Relaxed structures from a DFT study of the bcc Mo(110) / D019 Al3Y(0001) junction

They can include metastable forms and reference structures, such as a clean host or a free molecule. Learned potentials proposed many of the starting structures, and made any amorphous part.

The stack (Al60Mo100Y20), relaxed in r2SCAN under constraints:
180
Lattice="10.9125 0 0 0.4548 12.7306 0 0 0 34" pbc="T T F"
Mo 0.864 1.273 6.5
Mo 3.592 1.273 6.5
Mo 6.32 1.273 6.5
Mo 9.048 1.273 6.5
Mo 2.592 3.819 6.5
Mo 5.32 3.819 6.5
Mo 8.048 3.819 6.5
Mo 10.776 3.819 6.5
Mo 1.591 6.365 6.5
Mo 4.32 6.365 6.5
Mo 7.048 6.365 6.5
Mo 9.776 6.365 6.5
Mo 0.591 8.911 6.5
Mo 3.319 8.911 6.5
Mo 6.047 8.911 6.5
Mo 8.776 8.911 6.5
Mo 2.319 11.458 6.5
Mo 5.047 11.458 6.5
Mo 7.775 11.458 6.5
Mo 10.503 11.458 6.5
Mo 0 0 8.733
Mo 2.728 0 8.733
Mo 5.456 0 8.733
Mo 8.184 0 8.733
Mo 1.728 2.546 8.733
Mo 4.456 2.546 8.733
Mo 7.184 2.546 8.733
Mo 9.912 2.546 8.733
Mo 0.728 5.092 8.733
Mo 3.456 5.092 8.733
Mo 6.184 5.092 8.733
Mo 8.912 5.092 8.733
Mo 2.455 7.638 8.733
Mo 5.183 7.638 8.733
Mo 7.912 7.638 8.733
Mo 10.64 7.638 8.733
Mo 1.455 10.184 8.733
Mo 4.183 10.184 8.733
Mo 6.911 10.184 8.733
Mo 9.639 10.184 8.733
Mo 0.873 1.268 10.963
Mo 3.6 1.265 10.974
Mo 6.318 1.271 10.971
Mo 9.04 1.274 10.966
Mo 2.599 3.814 10.962
Mo 5.318 3.815 10.967
Mo 8.045 3.817 10.969
Mo 10.782 3.813 10.96
Mo 1.595 6.365 10.971
Mo 4.321 6.369 10.966
Mo 7.04 6.368 10.96
Mo 9.772 6.369 10.958
Mo 0.597 8.91 10.966
Mo 3.319 8.911 10.971
Mo 6.039 8.921 10.973
Mo 8.768 8.915 10.96
Mo 2.33 11.451 10.973
Mo 5.046 11.457 10.989
Mo 7.765 11.464 10.973
Mo 10.505 11.459 10.963
Mo 0.01 0.013 13.163
Mo 2.738 -0.001 13.234
Mo 8.169 0 13.179
Mo 1.737 2.535 13.189
Mo 4.49 2.539 13.2
Mo 7.184 2.543 13.229
Mo 9.924 2.535 13.187
Mo 0.715 5.111 13.166
Mo 3.461 5.096 13.222
Mo 6.179 5.086 13.212
Mo 8.924 5.074 13.166
Mo 2.454 7.641 13.216
Mo 5.15 7.647 13.193
Mo 7.899 7.642 13.18
Mo 10.629 7.644 13.19
Mo 1.469 10.18 13.177
Mo 6.901 10.186 13.23
Mo 9.633 10.178 13.16
Mo 5.905 12.718 13.246
Mo 4.189 10.199 13.252
Mo 6.983 6.3 15.245
Mo 2.655 3.889 15.255
Mo 10.519 11.479 15.264
Mo 9.05 1.245 15.39
Mo 3.623 1.323 15.402
Mo 6.361 1.292 15.44
Mo 8.138 3.84 15.423
Mo 10.827 3.81 15.352
Mo 9.72 6.383 15.385
Mo 8.733 8.839 15.414
Mo 0.581 8.927 15.379
Mo 3.276 8.882 15.433
Mo 6.024 8.87 15.432
Mo 7.751 11.396 15.395
Mo 2.331 11.507 15.395
Mo 0.889 1.335 15.471
Mo 1.49 6.336 15.464
Mo 4.274 6.366 15.521
Mo 5.369 3.815 15.596
Mo 5.04 11.452 15.574
Al 9.747 10.316 17.358
Al 9.96 2.451 17.536
Al 2.505 0.24 17.574
Al 10.56 7.817 17.619
Al 11.2 12.586 17.579
Al 4.831 2.03 17.73
Al 10.374 5.131 17.687
Al 4.818 8.23 17.72
Al 7.112 9.939 17.659
Al 7.2 3.409 17.811
Al 2.439 6.799 17.797
Y 2.02 3.383 17.932
Al 4.818 5.079 17.891
Y 7.618 6.731 17.95
Y 7.56 0.214 18.007
Y 2.074 9.938 17.99
Al 6.445 2.141 20.147
Al 1.156 5.325 20.147
Al 9.737 6.701 20.123
Al 9.546 0.435 20.211
Al 0.951 1.718 20.168
Al 4.113 3.568 20.166
Y 9.332 3.609 20.242
Al 6.485 4.871 20.159
Al 1.176 7.999 20.162
Al 6.627 8.524 20.151
Y 9.567 9.91 20.227
Al 4.315 9.95 20.181
Al 6.698 11.208 20.201
Al 1.415 11.797 20.184
Y 3.826 0.427 20.268
Y 4.03 6.777 20.315
Y 7.618 6.661 22.443
Al 1.728 0.335 22.471
Y 7.395 0.304 22.451
Al 10.288 1.757 22.473
Al 4.899 2.199 22.471
Y 2.051 3.491 22.486
Al 7.277 3.503 22.476
Al 4.936 4.905 22.489
Al 10.471 5.371 22.456
Al 1.923 6.672 22.486
Al 10.49 8.089 22.466
Al 5.115 8.58 22.474
Y 2.25 9.84 22.464
Al 7.518 9.862 22.457
Al 5.139 11.291 22.495
Al 10.698 11.749 22.466
Y 3.79 0.424 24.746
Al 9.451 0.396 24.746
Al 0.938 1.708 24.746
Al 6.473 2.155 24.746
Al 4.109 3.579 24.746
Y 9.359 3.607 24.746
Al 6.508 4.891 24.746
Al 1.131 5.338 24.746
Y 4.017 6.79 24.746
Al 9.679 6.762 24.746
Al 1.165 8.073 24.746
Al 6.701 8.52 24.746
Al 4.336 9.944 24.746
Y 9.587 9.972 24.746
Al 6.735 11.256 24.746
Al 1.358 11.703 24.746
Al 1.72 0.329 27.025
Y 7.381 0.301 27.025
Al 10.267 1.753 27.025
Al 4.891 2.2 27.025
Y 2.039 3.484 27.025
Al 7.29 3.512 27.025
Al 4.925 4.936 27.025
Al 10.46 5.383 27.025
Al 1.947 6.694 27.025
Y 7.609 6.666 27.025
Al 10.495 8.118 27.025
Al 5.118 8.565 27.025
Y 2.266 9.849 27.025
Al 7.517 9.877 27.025
Al 5.152 11.301 27.025
Al 10.688 11.748 27.025

The stack (Al60Mo100Y20), relaxed in r2SCAN under constraints:
180
Lattice="10.9125 0 0 0.4548 12.7306 0 0 0 34" pbc="T T F"
Mo 0.864 1.273 6.5
Mo 3.592 1.273 6.5
Mo 6.32 1.273 6.5
Mo 9.048 1.273 6.5
Mo 2.592 3.819 6.5
Mo 5.32 3.819 6.5
Mo 8.048 3.819 6.5
Mo 10.776 3.819 6.5
Mo 1.591 6.365 6.5
Mo 4.32 6.365 6.5
Mo 7.048 6.365 6.5
Mo 9.776 6.365 6.5
Mo 0.591 8.911 6.5
Mo 3.319 8.911 6.5
Mo 6.047 8.911 6.5
Mo 8.776 8.911 6.5
Mo 2.319 11.458 6.5
Mo 5.047 11.458 6.5
Mo 7.775 11.458 6.5
Mo 10.503 11.458 6.5
Mo 0 0 8.733
Mo 2.728 0 8.733
Mo 5.456 0 8.733
Mo 8.184 0 8.733
Mo 1.728 2.546 8.733
Mo 4.456 2.546 8.733
Mo 7.184 2.546 8.733
Mo 9.912 2.546 8.733
Mo 0.728 5.092 8.733
Mo 3.456 5.092 8.733
Mo 6.184 5.092 8.733
Mo 8.912 5.092 8.733
Mo 2.455 7.638 8.733
Mo 5.183 7.638 8.733
Mo 7.912 7.638 8.733
Mo 10.64 7.638 8.733
Mo 1.455 10.184 8.733
Mo 4.183 10.184 8.733
Mo 6.911 10.184 8.733
Mo 9.639 10.184 8.733
Mo 0.863 1.271 10.97
Mo 3.588 1.275 10.967
Mo 6.323 1.27 10.962
Mo 9.055 1.266 10.974
Mo 2.592 3.819 10.968
Mo 5.317 3.818 10.965
Mo 8.051 3.822 10.963
Mo 10.778 3.813 10.964
Mo 1.587 6.365 10.962
Mo 4.32 6.366 10.962
Mo 7.043 6.369 10.965
Mo 9.775 6.369 10.963
Mo 0.587 8.918 10.97
Mo 3.313 8.913 10.965
Mo 6.048 8.911 10.967
Mo 8.78 8.911 10.967
Mo 2.314 11.461 10.976
Mo 5.043 11.457 10.96
Mo 7.781 11.457 10.969
Mo 10.506 11.457 10.988
Mo 2.69 0.024 13.194
Mo 5.456 0.007 13.181
Mo 1.724 2.544 13.209
Mo 4.454 2.547 13.212
Mo 7.185 2.539 13.17
Mo 9.922 2.537 13.182
Mo 0.714 5.104 13.175
Mo 3.454 5.095 13.179
Mo 6.17 5.092 13.177
Mo 8.917 5.093 13.172
Mo 5.186 7.64 13.216
Mo 7.92 7.634 13.192
Mo 10.629 7.638 13.188
Mo 2.466 7.652 13.177
Mo 4.178 10.176 13.188
Mo 6.943 10.161 13.173
Mo 9.658 10.2 13.233
Mo 8.644 12.728 13.231
Mo 1.453 10.19 13.25
Mo 11.357 12.719 13.255
Mo 5.019 11.443 15.173
Mo 8.054 3.803 15.316
Mo 1.587 6.435 15.305
Mo 6.254 1.192 15.443
Mo 8.978 1.231 15.405
Mo 0.862 1.332 15.447
Mo 5.31 3.718 15.377
Mo 10.765 3.798 15.371
Mo 2.646 3.916 15.374
Mo 6.993 6.296 15.371
Mo 4.338 6.423 15.422
Mo 9.77 6.386 15.444
Mo 6.127 8.945 15.433
Mo 8.831 8.877 15.409
Mo 0.665 8.995 15.381
Mo 7.764 11.429 15.438
Mo 3.536 1.26 15.495
Mo 3.41 8.919 15.526
Mo 2.322 11.477 15.485
Mo 10.489 11.485 15.577
Al 0.639 5.183 17.412
Al 7.262 2.744 17.478
Al 7.737 7.421 17.527
Al 8.873 4.96 17.607
Al 7.751 0.112 17.682
Al 2.139 0.291 17.721
Al 2.209 2.995 17.739
Al 2.627 7.05 17.671
Al 5.04 8.2 17.734
Al 2.32 9.907 17.748
Al 8.038 10.047 17.745
Al 4.776 1.897 17.766
Y 5.249 11.416 17.924
Y 10.241 2.002 18.007
Y 5.177 5.056 18.012
Y 10.607 8.12 17.998
Al 3.825 0.508 20.136
Al 4.105 6.952 20.132
Al 1.779 8.368 20.137
Al 4.111 9.649 20.148
Al 7.307 11.484 20.145
Al 9.213 0.054 20.183
Al 1.498 1.894 20.152
Al 3.881 3.203 20.154
Al 9.389 3.759 20.235
Y 1.458 5.151 20.232
Al 9.426 6.435 20.161
Y 6.956 8.382 20.248
Al 9.651 10.096 20.199
Y 1.605 11.513 20.217
Y 6.713 1.914 20.254
Al 7.11 5.145 20.264
Al 7.66 0.111 22.467
Al 2.276 0.553 22.454
Al 4.655 1.864 22.467
Y 10.344 1.855 22.46
Al 2.311 3.275 22.466
Al 7.837 3.744 22.487
Y 4.974 5.04 22.451
Al 10.255 5.064 22.464
Al 7.876 6.5 22.479
Al 2.517 6.96 22.462
Y 10.587 8.222 22.452
Al 4.891 8.262 22.468
Al 2.545 9.676 22.454
Al 8.084 10.11 22.461
Y 5.231 11.408 22.47
Al 10.483 11.418 22.49
Al 9.243 0.077 24.742
Al 3.866 0.524 24.742
Al 1.502 1.948 24.742
Y 6.752 1.976 24.742
Al 3.901 3.26 24.742
Al 9.436 3.707 24.742
Al 7.072 5.131 24.742
Y 1.41 5.159 24.742
Al 9.471 6.443 24.742
Al 4.094 6.89 24.742
Al 1.729 8.314 24.742
Y 6.98 8.341 24.742
Al 4.128 9.625 24.742
Al 9.664 10.072 24.742
Y 1.637 11.524 24.742
Al 7.299 11.496 24.742
Al 7.66 0.122 27.021
Al 2.284 0.569 27.021
Al 4.683 1.881 27.021
Y 10.344 1.853 27.021
Al 2.318 3.305 27.021
Al 7.853 3.752 27.021
Y 5.002 5.036 27.021
Al 10.252 5.063 27.021
Al 7.888 6.488 27.021
Al 2.511 6.934 27.021
Al 4.91 8.246 27.021
Y 10.572 8.218 27.021
Al 2.545 9.67 27.021
Al 8.081 10.117 27.021
Y 5.229 11.401 27.021
Al 10.48 11.429 27.021

The stack (Al60Mo100Y20), relaxed in r2SCAN under constraints:
180
Lattice="10.9125 0 0 0.4548 12.7306 0 0 0 34" pbc="T T F"
Mo 0.864 1.273 6.5
Mo 3.592 1.273 6.5
Mo 6.32 1.273 6.5
Mo 9.048 1.273 6.5
Mo 2.592 3.819 6.5
Mo 5.32 3.819 6.5
Mo 8.048 3.819 6.5
Mo 10.776 3.819 6.5
Mo 1.591 6.365 6.5
Mo 4.32 6.365 6.5
Mo 7.048 6.365 6.5
Mo 9.776 6.365 6.5
Mo 0.591 8.911 6.5
Mo 3.319 8.911 6.5
Mo 6.047 8.911 6.5
Mo 8.776 8.911 6.5
Mo 2.319 11.458 6.5
Mo 5.047 11.458 6.5
Mo 7.775 11.458 6.5
Mo 10.503 11.458 6.5
Mo 0 0 8.733
Mo 2.728 0 8.733
Mo 5.456 0 8.733
Mo 8.184 0 8.733
Mo 1.728 2.546 8.733
Mo 4.456 2.546 8.733
Mo 7.184 2.546 8.733
Mo 9.912 2.546 8.733
Mo 0.728 5.092 8.733
Mo 3.456 5.092 8.733
Mo 6.184 5.092 8.733
Mo 8.912 5.092 8.733
Mo 2.455 7.638 8.733
Mo 5.183 7.638 8.733
Mo 7.912 7.638 8.733
Mo 10.64 7.638 8.733
Mo 1.455 10.184 8.733
Mo 4.183 10.184 8.733
Mo 6.911 10.184 8.733
Mo 9.639 10.184 8.733
Mo 0.859 1.279 10.974
Mo 3.587 1.271 10.978
Mo 6.319 1.276 10.966
Mo 9.046 1.274 10.973
Mo 2.591 3.817 10.972
Mo 5.321 3.813 10.965
Mo 8.053 3.817 10.968
Mo 10.78 3.816 10.972
Mo 1.593 6.361 10.978
Mo 4.321 6.361 10.959
Mo 7.054 6.359 10.959
Mo 9.78 6.361 10.969
Mo 0.59 8.912 10.965
Mo 3.311 8.918 10.96
Mo 6.047 8.914 10.965
Mo 8.782 8.911 10.961
Mo 2.316 11.463 10.964
Mo 5.048 11.459 10.966
Mo 7.772 11.458 10.966
Mo 10.505 11.46 10.965
Mo 2.72 0.006 13.203
Mo 1.707 2.539 13.209
Mo 4.449 2.544 13.198
Mo 7.171 2.549 13.226
Mo 9.907 2.552 13.215
Mo 0.739 5.097 13.232
Mo 3.469 5.07 13.201
Mo 6.187 5.08 13.179
Mo 8.955 5.078 13.197
Mo 2.464 7.633 13.183
Mo 7.923 7.644 13.192
Mo 10.65 7.637 13.226
Mo 5.162 7.659 13.153
Mo 1.455 10.196 13.193
Mo 4.167 10.198 13.197
Mo 6.91 10.182 13.198
Mo 9.627 10.184 13.182
Mo 0.462 12.722 13.202
Mo 5.915 12.727 13.192
Mo 8.634 12.728 13.18
Mo 7.107 6.393 15.197
Mo 0.521 8.843 15.312
Mo 3.543 1.225 15.391
Mo 8.96 1.169 15.366
Mo 0.837 1.298 15.409
Mo 6.299 1.371 15.393
Mo 2.651 3.811 15.398
Mo 10.746 3.785 15.445
Mo 8.079 3.864 15.437
Mo 1.685 6.351 15.443
Mo 4.373 6.388 15.351
Mo 5.954 8.866 15.432
Mo 3.262 8.982 15.379
Mo 7.755 11.396 15.399
Mo 10.532 11.413 15.386
Mo 5.105 11.494 15.371
Mo 5.349 3.889 15.508
Mo 8.707 8.908 15.471
Mo 2.324 11.468 15.489
Mo 9.825 6.376 15.586
Al 9.41 2.169 17.644
Al 4.228 2.368 17.616
Al 3.688 5.076 17.579
Al 4.128 10.577 17.574
Al 0.742 12.618 17.59
Al 6.803 3.106 17.711
Al 4.025 7.849 17.66
Al 6.929 9.64 17.689
Al 9.366 10.861 17.655
Al 9.373 4.862 17.774
Y 6.625 6.282 17.918
Al 0.827 6.373 17.89
Al 9.437 7.906 17.853
Y 1.243 3.199 18.03
Y 1.294 9.539 17.957
Y 6.787 12.71 17.971
Y 2.797 0.09 19.763
Al 8.484 0.071 20.146
Al 10.819 1.355 20.063
Al 5.546 1.894 20.103
Al 3.238 3.285 20.145
Al 5.543 4.558 20.116
Al 8.688 6.429 20.142
Al 5.692 8.191 20.093
Al 3.384 9.567 20.093
Al 5.718 10.859 20.088
Al 11.208 11.393 20.096
Al 11.019 5.04 20.175
Y 3 6.44 20.222
Al 11.051 7.755 20.159
Y 8.395 3.293 20.274
Y 8.562 9.627 20.272
Al 4.102 11.034 22.348
Al 1.271 12.715 22.343
Al 9.312 1.395 22.429
Al 3.872 1.798 22.367
Y 1.063 3.158 22.381
Al 6.274 3.169 22.43
Al 3.944 4.578 22.427
Al 9.469 5.069 22.449
Al 0.945 6.369 22.443
Y 6.608 6.352 22.431
Al 9.497 7.778 22.449
Al 4.116 8.258 22.411
Y 1.274 9.524 22.4
Al 6.467 9.555 22.429
Al 9.727 11.436 22.429
Y 6.849 12.698 22.392
Y 2.797 0.096 24.691
Al 8.459 0.068 24.691
Al 10.858 1.38 24.691
Al 5.481 1.827 24.691
Al 3.116 3.251 24.691
Y 8.367 3.278 24.691
Al 5.515 4.562 24.691
Al 11.051 5.009 24.691
Al 8.686 6.433 24.691
Y 3.025 6.461 24.691
Al 11.085 7.745 24.691
Al 5.709 8.192 24.691
Al 3.344 9.616 24.691
Y 8.595 9.644 24.691
Al 5.743 10.928 24.691
Al 11.279 11.374 24.691
Al 0.727 0 26.969
Al 9.275 1.425 26.969
Al 3.898 1.871 26.969
Y 1.046 3.155 26.969
Al 6.297 3.183 26.969
Al 3.932 4.607 26.969
Al 9.468 5.054 26.969
Y 6.616 6.338 26.969
Al 0.955 6.366 26.969
Al 9.502 7.79 26.969
Al 4.126 8.237 26.969
Y 1.274 9.521 26.969
Al 6.525 9.548 26.969
Al 4.16 10.973 26.969
Al 9.696 11.419 26.969
Y 6.844 12.703 26.969

The stack (Al60Mo99Y20), relaxed in r2SCAN under constraints:
179
Lattice="10.9125 0 0 0.4548 12.7306 0 0 0 34" pbc="T T F"
Mo 0.864 1.273 6.5
Mo 3.592 1.273 6.5
Mo 6.32 1.273 6.5
Mo 9.048 1.273 6.5
Mo 2.592 3.819 6.5
Mo 5.32 3.819 6.5
Mo 8.048 3.819 6.5
Mo 10.776 3.819 6.5
Mo 1.591 6.365 6.5
Mo 4.32 6.365 6.5
Mo 7.048 6.365 6.5
Mo 9.776 6.365 6.5
Mo 0.591 8.911 6.5
Mo 3.319 8.911 6.5
Mo 6.047 8.911 6.5
Mo 8.776 8.911 6.5
Mo 2.319 11.458 6.5
Mo 5.047 11.458 6.5
Mo 7.775 11.458 6.5
Mo 10.503 11.458 6.5
Mo 0 0 8.733
Mo 2.728 0 8.733
Mo 5.456 0 8.733
Mo 8.184 0 8.733
Mo 1.728 2.546 8.733
Mo 4.456 2.546 8.733
Mo 7.184 2.546 8.733
Mo 9.912 2.546 8.733
Mo 0.728 5.092 8.733
Mo 3.456 5.092 8.733
Mo 6.184 5.092 8.733
Mo 8.912 5.092 8.733
Mo 2.455 7.638 8.733
Mo 5.183 7.638 8.733
Mo 7.912 7.638 8.733
Mo 10.64 7.638 8.733
Mo 1.455 10.184 8.733
Mo 4.183 10.184 8.733
Mo 6.911 10.184 8.733
Mo 9.639 10.184 8.733
Mo 0.859 1.275 10.959
Mo 3.596 1.272 10.958
Mo 6.329 1.271 10.971
Mo 9.044 1.27 10.977
Mo 2.592 3.821 10.957
Mo 5.325 3.816 10.972
Mo 8.039 3.804 10.993
Mo 10.762 3.82 10.963
Mo 1.582 6.371 10.957
Mo 4.328 6.365 10.957
Mo 7.05 6.359 10.97
Mo 9.761 6.366 10.969
Mo 0.583 8.914 10.967
Mo 3.33 8.917 10.953
Mo 6.06 8.91 10.971
Mo 8.777 8.91 10.982
Mo 2.317 11.46 10.96
Mo 5.069 11.465 10.974
Mo 7.788 11.454 10.97
Mo 10.497 11.462 10.974
Mo 2.456 7.636 13.145
Mo 5.487 0.004 13.225
Mo 8.189 0.014 13.232
Mo 1.719 2.548 13.151
Mo 9.899 2.537 13.222
Mo 4.468 2.558 13.181
Mo 0.707 5.095 13.171
Mo 3.439 5.103 13.175
Mo 6.183 5.091 13.205
Mo 8.884 5.092 13.187
Mo 5.203 7.63 13.163
Mo 10.628 7.643 13.218
Mo 7.921 7.653 13.238
Mo 1.45 10.186 13.161
Mo 4.2 10.207 13.154
Mo 6.936 10.179 13.223
Mo 9.646 10.17 13.223
Mo 0.474 12.722 13.207
Mo 3.197 12.726 13.167
Mo 7.168 2.528 13.296
Mo 3.345 8.957 15.234
Mo 3.627 1.29 15.287
Mo 10.663 3.741 15.299
Mo 0.995 1.317 15.383
Mo 2.512 3.88 15.362
Mo 1.559 6.303 15.385
Mo 7.016 6.31 15.401
Mo 9.756 6.306 15.397
Mo 4.336 6.396 15.352
Mo 0.577 8.863 15.375
Mo 6.085 8.976 15.381
Mo 2.346 11.454 15.385
Mo 5.111 11.538 15.415
Mo 7.873 11.487 15.373
Mo 10.613 11.465 15.411
Mo 9.107 1.211 15.547
Mo 7.902 3.716 15.476
Mo 5.14 3.811 15.463
Mo 8.764 8.944 15.563
Y 6.091 1.112 17.264
Al 2.581 7.756 17.315
Al 4.061 9.986 17.545
Al 3.486 12.634 17.516
Al 3.447 2.649 17.63
Al 3.498 5.313 17.605
Al 10.842 7.425 17.619
Al 6.676 10.58 17.563
Al 0.111 0.839 17.744
Al 6.242 4.307 17.744
Al 8.656 5.608 17.661
Al 9.123 12.222 17.68
Al 8.805 2.63 17.802
Y 0.627 4.236 17.949
Y 5.953 7.441 17.963
Y 0.944 10.415 17.982
Al 5.392 12.117 19.903
Al 7.881 1.064 20.007
Al 5.119 2.718 19.99
Al 10.331 2.352 20.093
Al 2.761 4.17 20.062
Al 5.089 5.458 20.102
Al 10.523 6.016 20.115
Al 8.222 7.425 20.106
Al 5.334 9.398 20.082
Al 3.03 10.758 20.102
Al 10.732 12.373 20.08
Y 2.272 1.129 20.158
Y 2.591 7.43 20.189
Al 10.595 8.688 20.156
Y 8.179 10.631 20.174
Y 7.92 4.269 20.25
Al 0.234 0.996 22.401
Y 5.95 0.998 22.445
Al 8.807 2.393 22.407
Al 3.472 2.853 22.368
Y 0.606 4.143 22.357
Al 5.827 4.154 22.405
Al 3.489 5.567 22.396
Al 9.006 6.076 22.404
Al 0.505 7.358 22.391
Y 6.139 7.358 22.365
Al 9.03 8.793 22.42
Al 3.706 9.309 22.383
Y 0.844 10.548 22.353
Al 6.089 10.615 22.368
Al 3.759 12.027 22.365
Al 9.22 12.427 22.377
Y 2.345 1.112 24.665
Al 8.007 1.084 24.665
Al 10.406 2.395 24.665
Al 5.029 2.842 24.665
Al 2.664 4.266 24.665
Y 7.915 4.294 24.665
Al 5.063 5.578 24.665
Al 10.599 6.025 24.665
Al 8.234 7.449 24.665
Y 2.572 7.477 24.665
Al 10.633 8.761 24.665
Al 5.256 9.208 24.665
Al 2.892 10.632 24.665
Y 8.142 10.659 24.665
Al 5.291 11.943 24.665
Al 10.826 12.39 24.665
Al 0.275 1.016 26.943
Y 5.937 0.988 26.943
Al 8.823 2.44 26.943
Al 3.446 2.887 26.943
Y 0.594 4.171 26.943
Al 5.845 4.199 26.943
Al 3.48 5.623 26.943
Al 9.016 6.07 26.943
Al 0.503 7.381 26.943
Y 6.164 7.354 26.943
Al 9.05 8.806 26.943
Al 3.674 9.252 26.943
Y 0.822 10.536 26.943
Al 6.072 10.564 26.943
Al 3.708 11.988 26.943
Al 9.243 12.435 26.943

The stack (Al63Mo100Y21), relaxed in r2SCAN under constraints:
184
Lattice="10.9125 0 0 0.4548 12.7306 0 0 0 34" pbc="T T F"
Mo 0.864 1.273 6.5
Mo 3.592 1.273 6.5
Mo 6.32 1.273 6.5
Mo 9.048 1.273 6.5
Mo 2.592 3.819 6.5
Mo 5.32 3.819 6.5
Mo 8.048 3.819 6.5
Mo 10.776 3.819 6.5
Mo 1.591 6.365 6.5
Mo 4.32 6.365 6.5
Mo 7.048 6.365 6.5
Mo 9.776 6.365 6.5
Mo 0.591 8.911 6.5
Mo 3.319 8.911 6.5
Mo 6.047 8.911 6.5
Mo 8.776 8.911 6.5
Mo 2.319 11.458 6.5
Mo 5.047 11.458 6.5
Mo 7.775 11.458 6.5
Mo 10.503 11.458 6.5
Mo 0 0 8.733
Mo 2.728 0 8.733
Mo 5.456 0 8.733
Mo 8.184 0 8.733
Mo 1.728 2.546 8.733
Mo 4.456 2.546 8.733
Mo 7.184 2.546 8.733
Mo 9.912 2.546 8.733
Mo 0.728 5.092 8.733
Mo 3.456 5.092 8.733
Mo 6.184 5.092 8.733
Mo 8.912 5.092 8.733
Mo 2.455 7.638 8.733
Mo 5.183 7.638 8.733
Mo 7.912 7.638 8.733
Mo 10.64 7.638 8.733
Mo 1.455 10.184 8.733
Mo 4.183 10.184 8.733
Mo 6.911 10.184 8.733
Mo 9.639 10.184 8.733
Mo 0.866 1.273 10.967
Mo 3.589 1.273 10.97
Mo 6.319 1.269 10.961
Mo 9.051 1.268 10.965
Mo 2.588 3.819 10.972
Mo 5.317 3.826 10.967
Mo 8.047 3.823 10.958
Mo 10.778 3.82 10.969
Mo 1.593 6.366 10.969
Mo 4.315 6.368 10.968
Mo 7.048 6.37 10.973
Mo 9.776 6.371 10.971
Mo 0.591 8.913 10.975
Mo 3.318 8.911 10.969
Mo 6.052 8.91 10.971
Mo 8.775 8.908 10.976
Mo 2.316 11.455 10.972
Mo 5.047 11.455 10.961
Mo 7.78 11.454 10.973
Mo 10.507 11.455 10.977
Mo 0.004 0.005 13.203
Mo 2.72 0.004 13.193
Mo 1.727 2.545 13.205
Mo 7.18 2.535 13.155
Mo 9.92 2.539 13.182
Mo 4.454 2.554 13.2
Mo 0.723 5.094 13.203
Mo 3.448 5.085 13.207
Mo 6.175 5.104 13.184
Mo 8.915 5.113 13.178
Mo 2.447 7.641 13.2
Mo 5.188 7.637 13.197
Mo 7.912 7.631 13.22
Mo 10.644 7.651 13.208
Mo 1.463 10.183 13.211
Mo 4.177 10.177 13.18
Mo 6.922 10.183 13.198
Mo 9.641 10.181 13.206
Mo 5.914 12.726 13.184
Mo 8.639 12.723 13.198
Mo 8.027 3.809 15.253
Mo 5.038 11.461 15.329
Mo 6.311 1.22 15.393
Mo 0.889 1.326 15.43
Mo 3.57 1.284 15.393
Mo 9.042 1.26 15.425
Mo 5.308 3.761 15.408
Mo 10.784 3.837 15.396
Mo 4.308 6.326 15.371
Mo 1.576 6.38 15.429
Mo 9.777 6.382 15.442
Mo 3.338 8.906 15.406
Mo 6.073 8.911 15.416
Mo 8.774 8.885 15.44
Mo 0.614 8.952 15.44
Mo 7.802 11.454 15.443
Mo 10.529 11.49 15.392
Mo 2.586 3.843 15.463
Mo 7.026 6.361 15.472
Mo 2.327 11.463 15.453
Al 7.341 2.554 17.383
Al 8.831 4.921 17.408
Al 0.077 0.054 17.539
Al 5.152 7.635 17.475
Al 4.355 10.173 17.497
Al 9.696 10.19 17.484
Al 4.687 2.307 17.601
Al 9.947 2.48 17.564
Al 0.502 5.235 17.637
Al 3.195 5.26 17.646
Al 2.441 7.684 17.604
Al 10.694 7.796 17.638
Al 5.906 12.511 17.558
Al 3.259 12.681 17.605
Al 7.073 10.139 17.666
Y 5.992 4.909 18.03
Y 1.853 2.69 18.217
Y 8.159 0.051 18.31
Y 1.621 10.259 18.339
Y 7.93 7.454 18.374
Al 6.711 2.632 20.204
Y 9.593 4.066 20.324
Al 1.519 5.517 20.278
Al 4.364 10.477 20.259
Y 4.077 0.954 20.433
Al 9.905 1.013 20.41
Al 4.187 4.049 20.352
Al 10.084 7.083 20.404
Y 4.267 7.212 20.375
Al 6.781 11.706 20.379
Al 1.746 12.384 20.374
Al 1.473 8.251 20.452
Al 6.744 9.114 20.48
Y 9.782 10.33 20.561
Al 6.795 5.378 20.677
Al 1.229 2.244 20.912
Y 7.643 0.776 22.616
Al 5.192 2.712 22.661
Al 7.61 3.962 22.743
Al 10.779 5.771 22.686
Al 2.26 7.103 22.735
Y 7.909 7.21 22.722
Al 10.803 8.48 22.723
Al 5.281 9.06 22.713
Y 2.463 10.313 22.678
Al 7.666 10.379 22.727
Al 5.325 11.787 22.691
Al 10.986 12.288 22.695
Al 2.088 0.759 22.829
Al 10.431 2.317 22.81
Al 5.168 5.438 22.773
Y 2.365 3.972 22.87
Y 4.064 0.917 25.013
Al 9.726 0.889 25.013
Al 1.212 2.201 25.013
Al 6.748 2.648 25.013
Al 4.383 4.072 25.013
Y 9.634 4.1 25.013
Al 6.782 5.384 25.013
Al 1.406 5.83 25.013
Y 4.292 7.282 25.013
Al 9.953 7.255 25.013
Al 1.44 8.566 25.013
Al 6.976 9.013 25.013
Al 4.611 10.437 25.013
Y 9.861 10.465 25.013
Al 7.01 11.749 25.013
Al 1.633 12.196 25.013
Al 1.994 0.822 27.292
Y 7.656 0.794 27.292
Al 10.542 2.246 27.292
Al 5.165 2.693 27.292
Y 2.313 3.977 27.292
Al 7.564 4.004 27.292
Al 5.199 5.428 27.292
Al 10.735 5.875 27.292
Al 2.222 7.187 27.292
Y 7.883 7.159 27.292
Al 10.769 8.611 27.292
Al 5.393 9.058 27.292
Y 2.541 10.342 27.292
Al 7.792 10.37 27.292
Al 5.427 11.794 27.292
Al 10.963 12.241 27.292
